Relaxed structures: Fm-3m InTe(100) on P63/mmc BaAgP(10-10)

2 cells of InTe(100) on 1 of BaAgP(10-10), with [011] along [1-210]; the film is strained by +2.3% and +1.1% in the plane and −0.8% along its normal. The learned potential PET-MAD placed the film on the substrate, for up to three pairs of terminations. DFT then relaxed up to 6 Å on each side of the interface, with the rest of the substrate held and the rest of the film rigid, and the same atoms of each slab alone.

The interface (12 Ag, 12 Ba, 8 In, 12 P and 8 Te atoms), relaxed in r2SCAN+rVV10:
52
Lattice="4.4837 0 0 0 8.8647 0 0 0 50.4" pbc="T T F"
Ag 2.243 6.646 7.626
P 0.002 6.645 8.591
Ba 2.246 0.033 9.906
Ba 2.241 4.402 9.907
P 0 2.22 11.131
Ag 4.482 6.648 11.165
P 2.24 6.653 12.434
Ag 2.246 2.215 12.482
Ba 0 0 13.761
Ba 0 4.432 13.761
P 2.242 2.216 15.055
Ag 2.242 6.649 15.055
Ag 0 2.216 16.349
P 0 6.649 16.349
Ba 2.242 0 17.644
Ba 2.242 4.432 17.644
P 0 2.216 18.938
Ag 0 6.649 18.938
Ag 2.242 2.216 20.232
P 2.242 6.649 20.232
Ba 0 0 21.527
Ba 0 4.432 21.527
P 2.242 2.216 22.821
Ag 2.242 6.649 22.821
Ag 0 2.216 24.115
P 0 6.649 24.115
Ba 2.242 0 25.41
Ba 2.242 4.432 25.41
P 0 2.217 26.716
Ag 0.001 6.649 26.697
Ag 2.241 2.215 27.9
P 2.243 6.647 28.001
Ba 0 4.546 29.35
Ba 0 8.748 29.356
P 2.266 2.213 30.38
Ag 0.036 2.22 31.577
Te 4.327 4.642 33.207
Te 4.33 8.627 33.186
In 2.231 2.188 33.388
In 2.096 6.636 33.576
In 4.374 0.008 36.44
In 4.374 4.421 36.443
Te 2.121 6.641 36.51
Te 2.126 2.226 36.578
Te 4.38 0.004 39.672
Te 4.38 4.437 39.672
In 2.143 2.219 39.837
In 2.143 6.652 39.837
In 4.381 4.431 42.691
In 4.381 8.864 42.691
Te 2.14 2.221 42.918
Te 2.14 6.653 42.918

The strained slab of Fm-3m InTe(100) alone (8 In and 8 Te atoms), relaxed in r2SCAN+rVV10:
16
Lattice="4.4837 0 0 0 8.8647 0 0 0 23.04" pbc="T T F"
Te 4.363 4.641 6.6
Te 4.363 8.667 6.597
In 2.123 2.221 6.659
In 2.122 6.655 7.028
In 4.364 0.025 9.663
In 4.364 4.418 9.663
Te 2.123 2.223 9.849
Te 2.122 6.652 9.961
Te 4.362 0.012 13.04
Te 4.362 4.444 13.04
In 2.125 2.227 13.205
In 2.125 6.66 13.205
In 4.364 0.007 16.059
In 4.364 4.439 16.059
Te 2.123 2.228 16.287
Te 2.123 6.661 16.287
